Relaxed structures: Fm-3m LiCl(100) on Pna21 CdP2(100)

9 cells of LiCl(100) on 4 of CdP2(100), with [01-1] along [001]; the film is strained by +0.2% and −4.1% in the plane and +1.5% along its normal. The learned potential PET-MAD placed the film on the substrate, for up to three pairs of terminations. DFT then relaxed up to 6 Å on each side of the interface, with the rest of the substrate held and the rest of the film rigid, and the same atoms of each slab alone.

The interface (32 Cd, 72 Cl, 72 Li and 64 P atoms), relaxed in r2SCAN+rVV10:
240
Lattice="10.3401 0 0 0 10.8047 0 0 0 51.84" pbc="T T F"
P 4.522 2.499 6.643
P 9.692 2.499 6.643
P 4.522 7.901 6.643
P 9.692 7.901 6.643
Cd 2.795 0.645 6.928
Cd 7.965 0.645 6.928
Cd 2.795 6.047 6.928
Cd 7.965 6.047 6.928
P 3.411 3.843 7.935
P 8.581 3.843 7.935
P 3.411 9.245 7.935
P 8.581 9.245 7.935
P 0.71 1.497 8.087
P 5.88 1.497 8.087
P 0.71 6.899 8.087
P 5.88 6.899 8.087
P 1.788 3.017 9.194
P 6.958 3.017 9.194
P 1.788 8.42 9.194
P 6.958 8.42 9.194
Cd 0.014 4.845 9.534
Cd 5.185 4.845 9.534
Cd 0.014 10.248 9.534
Cd 5.185 10.248 9.534
Cd 2.588 2.16 11.427
Cd 7.758 2.16 11.427
Cd 2.588 7.562 11.427
Cd 7.758 7.562 11.427
P 4.375 0.318 11.762
P 9.545 0.318 11.762
P 4.375 5.72 11.762
P 9.545 5.72 11.762
P 3.357 4.176 12.886
P 8.527 4.176 12.886
P 3.357 9.579 12.886
P 8.527 9.579 12.886
P 0.772 1.226 13.01
P 5.942 1.226 13.01
P 0.772 6.628 13.01
P 5.942 6.628 13.01
P 1.79 5.085 14.134
P 6.96 5.085 14.134
P 1.79 10.487 14.134
P 6.96 10.487 14.134
Cd 0.003 3.242 14.469
Cd 5.173 3.242 14.469
Cd 0.003 8.645 14.469
Cd 5.173 8.645 14.469
Cd 2.588 0.541 16.387
Cd 7.758 0.541 16.387
Cd 2.588 5.944 16.387
Cd 7.758 5.944 16.387
P 4.375 2.384 16.722
P 9.545 2.384 16.722
P 4.375 7.786 16.722
P 9.545 7.786 16.722
P 3.357 3.927 17.845
P 8.527 3.927 17.845
P 3.357 9.33 17.845
P 8.527 9.33 17.845
P 0.772 1.475 17.97
P 5.942 1.475 17.97
P 0.772 6.878 17.97
P 5.942 6.878 17.97
P 1.79 3.019 19.093
P 6.96 3.019 19.093
P 1.79 8.421 19.093
P 6.96 8.421 19.093
Cd 0.003 4.861 19.428
Cd 5.173 4.861 19.428
Cd 0.003 10.264 19.428
Cd 5.173 10.264 19.428
Cd 2.589 2.154 21.316
Cd 7.78 2.161 21.34
Cd 2.541 7.535 21.352
Cd 7.737 7.554 21.383
P 4.359 0.328 21.629
P 9.518 0.277 21.693
P 4.35 5.729 21.661
P 9.523 5.692 21.723
P 3.297 9.612 22.739
P 3.293 4.193 22.762
P 0.792 1.191 22.886
P 5.954 1.198 22.878
P 8.456 4.174 22.861
P 8.457 9.594 22.877
P 0.783 6.564 22.995
P 5.936 6.56 22.968
Cd 0.186 3.307 24.117
Cd 5.252 3.285 24.118
Cd 5.269 8.747 24.089
Cd 0.19 8.757 24.118
P 1.924 10.627 24.12
P 1.948 5.175 24.199
P 7.014 5.168 24.23
P 6.996 10.642 24.188
Li 2.524 0.409 26.598
Cl 4.283 2.271 26.623
Cl 4.256 9.294 26.817
Li 6.087 0.334 26.881
Cl 0.73 2.217 26.899
Li 2.475 4.084 26.984
Cl 0.71 9.272 27.123
Cl 7.689 2.208 27.17
Cl 4.261 5.781 27.161
Li 2.496 7.506 27.24
Li 9.357 0.36 27.253
Li 6.005 4.029 27.297
Cl 0.715 5.778 27.301
Cl 7.693 9.286 27.266
Li 9.358 3.999 27.434
Li 5.981 7.516 27.392
Cl 7.692 5.775 27.46
Li 9.361 7.516 27.475
Cl 2.508 0.364 29.637
Cl 5.91 0.361 29.682
Cl 9.407 0.366 29.744
Li 7.643 2.134 29.698
Cl 2.509 3.913 29.698
Li 4.205 5.735 29.694
Cl 2.513 7.58 29.745
Li 0.79 9.373 29.733
Li 7.652 9.371 29.742
Li 0.807 2.138 29.761
Li 4.203 2.128 29.829
Cl 5.911 3.915 29.784
Cl 9.407 3.908 29.84
Li 0.785 5.742 29.76
Li 7.662 5.753 29.847
Cl 5.906 7.581 29.821
Li 4.207 9.397 29.777
Cl 9.404 7.575 29.882
Li 2.489 0.342 32.344
Li 5.936 0.342 32.344
Li 9.383 0.342 32.344
Cl 0.766 2.143 32.344
Cl 4.213 2.143 32.344
Cl 7.659 2.143 32.344
Li 2.489 3.944 32.344
Li 5.936 3.944 32.344
Li 9.383 3.944 32.344
Cl 0.766 5.745 32.344
Cl 4.213 5.745 32.344
Cl 7.659 5.745 32.344
Li 2.489 7.545 32.344
Li 5.936 7.545 32.344
Li 9.383 7.545 32.344
Cl 0.766 9.346 32.344
Cl 4.213 9.346 32.344
Cl 7.659 9.346 32.344
Cl 2.489 0.342 34.923
Cl 5.936 0.342 34.923
Cl 9.383 0.342 34.923
Li 0.766 2.143 34.923
Li 4.213 2.143 34.923
Li 7.659 2.143 34.923
Cl 2.489 3.944 34.923
Cl 5.936 3.944 34.923
Cl 9.383 3.944 34.923
Li 0.766 5.745 34.923
Li 4.213 5.745 34.923
Li 7.659 5.745 34.923
Cl 2.489 7.545 34.923
Cl 5.936 7.545 34.923
Cl 9.383 7.545 34.923
Li 0.766 9.346 34.923
Li 4.213 9.346 34.923
Li 7.659 9.346 34.923
Li 2.489 0.342 37.503
Li 5.936 0.342 37.503
Li 9.383 0.342 37.503
Cl 0.766 2.143 37.503
Cl 4.213 2.143 37.503
Cl 7.659 2.143 37.503
Li 2.489 3.944 37.503
Li 5.936 3.944 37.503
Li 9.383 3.944 37.503
Cl 0.766 5.745 37.503
Cl 4.213 5.745 37.503
Cl 7.659 5.745 37.503
Li 2.489 7.545 37.503
Li 5.936 7.545 37.503
Li 9.383 7.545 37.503
Cl 0.766 9.346 37.503
Cl 4.213 9.346 37.503
Cl 7.659 9.346 37.503
Cl 2.489 0.342 40.082
Cl 5.936 0.342 40.082
Cl 9.383 0.342 40.082
Li 0.766 2.143 40.082
Li 4.213 2.143 40.082
Li 7.659 2.143 40.082
Cl 2.489 3.944 40.082
Cl 5.936 3.944 40.082
Cl 9.383 3.944 40.082
Li 0.766 5.745 40.082
Li 4.213 5.745 40.082
Li 7.659 5.745 40.082
Cl 2.489 7.545 40.082
Cl 5.936 7.545 40.082
Cl 9.383 7.545 40.082
Li 0.766 9.346 40.082
Li 4.213 9.346 40.082
Li 7.659 9.346 40.082
Cl 0.766 2.14 42.632
Cl 4.213 2.14 42.632
Cl 7.66 2.14 42.632
Cl 0.766 5.742 42.632
Cl 4.213 5.742 42.632
Cl 7.66 5.742 42.632
Cl 0.766 9.343 42.632
Cl 4.213 9.343 42.632
Cl 7.66 9.343 42.632
Li 2.496 0.346 42.699
Li 5.942 0.346 42.699
Li 9.389 0.346 42.699
Li 2.496 3.948 42.699
Li 5.942 3.948 42.699
Li 9.389 3.948 42.699
Li 2.496 7.549 42.699
Li 5.942 7.549 42.699
Li 9.389 7.549 42.699
Li 0.768 2.145 45.081
Li 4.215 2.145 45.081
Li 7.661 2.145 45.081
Li 0.768 5.746 45.081
Li 4.215 5.746 45.081
Li 7.661 5.746 45.081
Li 0.768 9.348 45.081
Li 4.215 9.348 45.081
Li 7.661 9.348 45.081
Cl 2.492 0.339 45.264
Cl 5.938 0.339 45.264
Cl 9.385 0.339 45.264
Cl 2.492 3.941 45.264
Cl 5.938 3.941 45.264
Cl 9.385 3.941 45.264
Cl 2.492 7.542 45.264
Cl 5.938 7.542 45.264
Cl 9.385 7.542 45.264

The strained slab of Fm-3m LiCl(100) alone (72 Cl and 72 Li atoms), relaxed in r2SCAN+rVV10:
144
Lattice="10.3401 0 0 0 10.8047 0 0 0 32" pbc="T T F"
Cl 0.751 2.115 6.949
Cl 4.2 2.118 6.949
Cl 7.647 2.115 6.949
Cl 0.752 5.715 6.948
Cl 4.202 5.717 6.95
Cl 7.647 5.715 6.944
Cl 0.752 9.316 6.947
Cl 7.646 9.318 6.948
Cl 4.199 9.317 6.954
Li 2.475 0.321 7.145
Li 5.919 0.319 7.143
Li 9.37 0.321 7.14
Li 2.474 3.917 7.143
Li 5.921 3.92 7.139
Li 9.37 3.921 7.137
Li 2.475 7.525 7.14
Li 5.921 7.524 7.138
Li 9.366 7.523 7.135
Li 0.75 2.119 9.51
Li 4.201 2.122 9.512
Li 7.646 2.119 9.493
Li 0.752 5.721 9.493
Li 4.199 5.723 9.494
Li 7.646 5.721 9.497
Li 0.75 9.322 9.5
Li 4.199 9.32 9.51
Li 7.646 9.323 9.495
Cl 2.477 0.314 9.585
Cl 5.924 0.315 9.586
Cl 9.369 0.315 9.583
Cl 2.476 3.917 9.585
Cl 5.925 3.918 9.584
Cl 9.37 3.917 9.582
Cl 2.475 7.519 9.582
Cl 5.925 7.519 9.582
Cl 9.37 7.519 9.58
Li 2.476 0.318 12.136
Li 5.922 0.318 12.136
Li 9.369 0.318 12.136
Cl 0.752 2.118 12.136
Cl 4.199 2.118 12.136
Cl 7.646 2.118 12.136
Li 2.476 3.919 12.136
Li 5.922 3.919 12.136
Li 9.369 3.919 12.136
Cl 0.752 5.72 12.136
Cl 4.199 5.72 12.136
Cl 7.646 5.72 12.136
Li 2.476 7.521 12.136
Li 5.922 7.521 12.136
Li 9.369 7.521 12.136
Cl 0.752 9.322 12.136
Cl 4.199 9.322 12.136
Cl 7.646 9.322 12.136
Cl 2.476 0.318 14.716
Cl 5.922 0.318 14.716
Cl 9.369 0.318 14.716
Li 0.752 2.118 14.716
Li 4.199 2.118 14.716
Li 7.646 2.118 14.716
Cl 2.476 3.919 14.716
Cl 5.922 3.919 14.716
Cl 9.369 3.919 14.716
Li 0.752 5.72 14.716
Li 4.199 5.72 14.716
Li 7.646 5.72 14.716
Cl 2.476 7.521 14.716
Cl 5.922 7.521 14.716
Cl 9.369 7.521 14.716
Li 0.752 9.322 14.716
Li 4.199 9.322 14.716
Li 7.646 9.322 14.716
Li 2.476 0.318 17.295
Li 5.922 0.318 17.295
Li 9.369 0.318 17.295
Cl 0.752 2.118 17.295
Cl 4.199 2.118 17.295
Cl 7.646 2.118 17.295
Li 2.476 3.919 17.295
Li 5.922 3.919 17.295
Li 9.369 3.919 17.295
Cl 0.752 5.72 17.295
Cl 4.199 5.72 17.295
Cl 7.646 5.72 17.295
Li 2.476 7.521 17.295
Li 5.922 7.521 17.295
Li 9.369 7.521 17.295
Cl 0.752 9.322 17.295
Cl 4.199 9.322 17.295
Cl 7.646 9.322 17.295
Cl 2.476 0.318 19.874
Cl 5.922 0.318 19.874
Cl 9.369 0.318 19.874
Li 0.752 2.118 19.874
Li 4.199 2.118 19.874
Li 7.646 2.118 19.874
Cl 2.476 3.919 19.874
Cl 5.922 3.919 19.874
Cl 9.369 3.919 19.874
Li 0.752 5.72 19.874
Li 4.199 5.72 19.874
Li 7.646 5.72 19.874
Cl 2.476 7.521 19.874
Cl 5.922 7.521 19.874
Cl 9.369 7.521 19.874
Li 0.752 9.322 19.874
Li 4.199 9.322 19.874
Li 7.646 9.322 19.874
Cl 0.753 2.116 22.424
Cl 4.199 2.116 22.424
Cl 7.646 2.116 22.424
Cl 0.753 5.717 22.424
Cl 4.199 5.717 22.424
Cl 7.646 5.717 22.424
Cl 0.753 9.319 22.424
Cl 4.199 9.319 22.424
Cl 7.646 9.319 22.424
Li 2.482 0.322 22.491
Li 5.929 0.322 22.491
Li 9.375 0.322 22.491
Li 2.482 3.923 22.491
Li 5.929 3.923 22.491
Li 9.375 3.923 22.491
Li 2.482 7.525 22.491
Li 5.929 7.525 22.491
Li 9.375 7.525 22.491
Li 0.754 2.12 24.874
Li 4.201 2.12 24.874
Li 7.648 2.12 24.874
Li 0.754 5.722 24.874
Li 4.201 5.722 24.874
Li 7.648 5.722 24.874
Li 0.754 9.323 24.874
Li 4.201 9.323 24.874
Li 7.648 9.323 24.874
Cl 2.478 0.314 25.056
Cl 5.925 0.314 25.056
Cl 9.372 0.314 25.056
Cl 2.478 3.916 25.056
Cl 5.925 3.916 25.056
Cl 9.372 3.916 25.056
Cl 2.478 7.518 25.056
Cl 5.925 7.518 25.056
Cl 9.372 7.518 25.056
